Relaxed structures: P6/mmm Li3N(11-20) on P4mm BaTiO3(100)

2 cells of Li3N(11-20) on 3 of BaTiO3(100), with [0001] along [010]; the film is strained by +3.2% and −3.1% in the plane and +0.5% along its normal. The learned potential PET-MAD placed the film on the substrate, for up to three pairs of terminations. DFT then relaxed up to 6 Å on each side of the interface, with the rest of the substrate held and the rest of the film rigid, and the same atoms of each slab alone.

The interface (15 Ba, 78 Li, 26 N, 45 O and 15 Ti atoms), relaxed in r2SCAN+rVV10:
179
Lattice="3.9762 0 0 0 12.1137 0 0 0 56" pbc="T T F"
Ba 0.01 0.02 7.028
O 1.981 1.968 6.983
Ba 0.01 4.058 7.028
O 1.981 6.006 6.983
Ba 0.01 8.096 7.028
O 1.981 10.044 6.983
O 3.968 1.98 8.894
Ti 2.004 2.074 8.876
O 1.986 3.969 8.886
O 3.968 6.018 8.894
Ti 2.004 6.112 8.876
O 1.986 8.007 8.886
O 3.968 10.056 8.894
Ti 2.004 10.15 8.876
O 1.986 12.045 8.886
Ba 0.004 0.014 10.933
O 1.986 1.972 10.923
Ba 0.004 4.052 10.933
O 1.986 6.01 10.923
Ba 0.004 8.089 10.933
O 1.986 10.048 10.923
O 0 1.974 12.894
Ti 1.988 2.087 12.894
O 1.988 3.953 12.894
O 0 6.012 12.894
Ti 1.988 6.125 12.894
O 1.988 7.991 12.894
O 0 10.05 12.894
Ti 1.988 10.163 12.894
O 1.988 12.029 12.894
Ba 0 0.013 14.882
O 1.988 1.974 14.882
Ba 0 4.051 14.882
O 1.988 6.012 14.882
Ba 0 8.088 14.882
O 1.988 10.05 14.882
O 0 1.974 16.87
Ti 1.988 2.087 16.87
O 1.988 3.953 16.87
O 0 6.012 16.87
Ti 1.988 6.125 16.87
O 1.988 7.991 16.87
O 0 10.05 16.87
Ti 1.988 10.163 16.87
O 1.988 12.029 16.87
Ba 0 0.013 18.858
O 1.988 1.974 18.858
Ba 0 4.051 18.858
O 1.988 6.012 18.858
Ba 0 8.088 18.858
O 1.988 10.05 18.858
Ti 1.918 2.034 20.774
O 0.012 6.043 20.84
O 0.045 1.957 20.891
O 2.004 3.9 20.868
Ti 1.982 6.178 20.893
O 2 8.03 20.87
O 0.027 10.058 20.877
Ti 1.957 10.155 20.915
O 2.01 12.066 20.885
Ba 3.97 4.16 22.74
O 1.997 6.045 22.773
O 2.003 10.036 22.805
O 2.01 1.951 22.87
Ba 3.973 8.097 22.872
Ba 3.97 11.958 22.954
Ti 1.956 2.01 24.635
O 0.047 2.073 24.915
O 2.025 0.108 25.046
O 2.027 3.892 24.956
O 0.026 5.929 25.246
O 0.027 10.004 25.326
Li 0.02 3.841 25.547
Ti 2.012 5.899 25.46
O 2.017 7.932 25.556
Ti 2.015 10.318 25.55
Li 0.03 8.073 25.668
Li 2.038 0.558 26.982
N 2.013 5.492 27.213
Li 0.025 5.72 27.224
Li 0.028 10.502 27.197
N 2.016 10.684 27.297
Li 2.016 7.634 27.46
Li 2.021 3.543 27.863
N 2.028 1.764 28.73
Li 0.039 1.779 28.757
Li 2.016 9.732 29.003
Li 2.021 11.91 29.079
Li 2.016 5.842 29.171
N 2.014 7.866 29.319
Li 0.027 7.864 29.421
Li 2.026 3.114 30.394
Li 2.027 0.931 30.907
Li 0.036 4.89 30.95
Li 2.019 8.956 30.95
Li 0.035 10.966 30.89
N 2.023 10.962 30.852
N 2.024 4.939 30.961
Li 2.022 6.889 30.986
Li 0.038 1.835 32.712
N 2.026 1.834 32.713
Li 2.027 3.841 32.713
Li 2.023 5.883 32.714
Li 0.038 7.892 32.712
N 2.026 7.891 32.713
Li 2.027 9.898 32.713
Li 2.023 11.94 32.714
Li 2.027 0.812 34.527
Li 2.023 2.855 34.528
Li 0.038 4.863 34.527
N 2.026 4.862 34.528
Li 2.027 6.869 34.527
Li 2.023 8.912 34.528
Li 0.038 10.92 34.527
N 2.026 10.919 34.528
Li 0.038 1.835 36.341
N 2.026 1.834 36.342
Li 2.027 3.841 36.342
Li 2.023 5.883 36.343
Li 0.038 7.892 36.341
N 2.026 7.891 36.342
Li 2.027 9.898 36.342
Li 2.023 11.94 36.343
Li 2.027 0.812 38.156
Li 2.023 2.855 38.157
Li 0.038 4.863 38.156
N 2.026 4.862 38.157
Li 2.027 6.869 38.156
Li 2.023 8.912 38.157
Li 0.038 10.92 38.156
N 2.026 10.919 38.157
Li 0.038 1.835 39.97
N 2.026 1.834 39.971
Li 2.027 3.841 39.971
Li 2.023 5.883 39.971
Li 0.038 7.892 39.97
N 2.026 7.891 39.971
Li 2.027 9.898 39.971
Li 2.023 11.94 39.971
Li 2.027 0.812 41.785
Li 2.023 2.855 41.786
Li 0.038 4.863 41.785
N 2.026 4.862 41.786
Li 2.027 6.869 41.785
Li 2.023 8.912 41.786
Li 0.038 10.92 41.785
N 2.026 10.919 41.786
Li 0.038 1.835 43.599
N 2.026 1.834 43.6
Li 2.027 3.841 43.6
Li 2.023 5.883 43.6
Li 0.038 7.892 43.599
N 2.026 7.891 43.6
Li 2.027 9.898 43.6
Li 2.023 11.94 43.6
Li 2.028 0.812 45.39
Li 2.023 2.851 45.39
Li 0.037 4.859 45.382
N 2.023 4.862 45.359
Li 2.028 6.869 45.39
Li 2.023 8.908 45.39
Li 0.037 10.916 45.382
N 2.023 10.918 45.359
Li 2.024 3.843 47.154
Li 2.018 5.873 47.153
Li 2.024 9.9 47.154
Li 2.018 11.93 47.153
Li 0.037 1.829 47.28
N 2.025 1.83 47.316
Li 0.037 7.886 47.28
N 2.025 7.887 47.316
N 2.018 4.859 48.811
N 2.018 10.916 48.811
Li 2.028 0.618 49.035
Li 2.026 3.041 49.041
Li 2.028 6.675 49.035
Li 2.026 9.098 49.041
Li 0.035 4.859 49.062
Li 0.035 10.916 49.062

The strained slab of P6/mmm Li3N(11-20) alone (78 Li and 26 N atoms), relaxed in r2SCAN+rVV10:
104
Lattice="3.9762 0 0 0 12.1137 0 0 0 38.4" pbc="T T F"
Li 2.025 4.528 7.38
Li 2.028 10.549 7.391
N 2.027 4.997 9.116
N 2.028 11.047 9.119
Li 0.038 4.991 9.192
Li 0.04 11.043 9.193
Li 2.029 0.838 9.269
Li 2.027 6.901 9.273
Li 2.028 3.344 10.057
Li 2.028 9.404 10.074
N 2.029 1.695 11.005
N 2.027 7.75 11.011
Li 0.041 1.705 11.053
Li 2.027 5.63 11.091
Li 0.039 7.76 11.06
Li 2.029 11.69 11.09
Li 2.028 3.043 12.548
Li 2.029 9.095 12.56
Li 2.031 0.889 12.833
Li 2.029 6.944 12.834
Li 0.04 4.909 12.899
N 2.029 4.941 12.937
Li 0.042 10.965 12.897
N 2.03 10.997 12.936
Li 0.043 1.861 14.634
N 2.031 1.86 14.635
Li 2.033 3.867 14.634
Li 2.029 5.91 14.635
Li 0.043 7.918 14.634
N 2.031 7.917 14.635
Li 2.033 9.924 14.634
Li 2.029 11.967 14.635
Li 2.033 0.839 16.449
Li 2.029 2.881 16.45
Li 0.043 4.89 16.448
N 2.031 4.889 16.449
Li 2.033 6.896 16.449
Li 2.029 8.938 16.45
Li 0.043 10.947 16.448
N 2.031 10.946 16.449
Li 0.043 1.861 18.263
N 2.031 1.86 18.264
Li 2.033 3.867 18.263
Li 2.029 5.91 18.264
Li 0.043 7.918 18.263
N 2.031 7.917 18.264
Li 2.033 9.924 18.263
Li 2.029 11.967 18.264
Li 2.033 0.839 20.078
Li 2.029 2.881 20.079
Li 0.043 4.89 20.077
N 2.031 4.889 20.078
Li 2.033 6.896 20.078
Li 2.029 8.938 20.079
Li 0.043 10.947 20.077
N 2.031 10.946 20.078
Li 0.043 1.861 21.892
N 2.031 1.86 21.893
Li 2.033 3.867 21.892
Li 2.029 5.91 21.893
Li 0.043 7.918 21.892
N 2.031 7.917 21.893
Li 2.033 9.924 21.892
Li 2.029 11.967 21.893
Li 2.033 0.839 23.707
Li 2.029 2.881 23.708
Li 0.043 4.89 23.706
N 2.031 4.889 23.707
Li 2.033 6.896 23.707
Li 2.029 8.938 23.708
Li 0.043 10.947 23.706
N 2.031 10.946 23.707
Li 0.043 1.861 25.521
N 2.031 1.86 25.522
Li 2.033 3.867 25.521
Li 2.029 5.91 25.522
Li 0.043 7.918 25.521
N 2.031 7.917 25.522
Li 2.033 9.924 25.521
Li 2.029 11.967 25.522
Li 2.034 0.839 27.312
Li 2.029 2.878 27.312
Li 0.042 4.886 27.304
N 2.028 4.888 27.28
Li 2.034 6.895 27.312
Li 2.029 8.935 27.312
Li 0.042 10.943 27.304
N 2.028 10.945 27.28
Li 2.029 3.869 29.076
Li 2.024 5.899 29.074
Li 2.029 9.926 29.076
Li 2.024 11.956 29.074
Li 0.042 1.855 29.202
N 2.031 1.857 29.238
Li 0.042 7.912 29.202
N 2.031 7.914 29.238
N 2.023 4.885 30.732
N 2.023 10.942 30.732
Li 2.033 0.644 30.957
Li 2.031 3.067 30.962
Li 0.04 4.886 30.984
Li 2.033 6.701 30.957
Li 2.031 9.124 30.962
Li 0.04 10.942 30.984
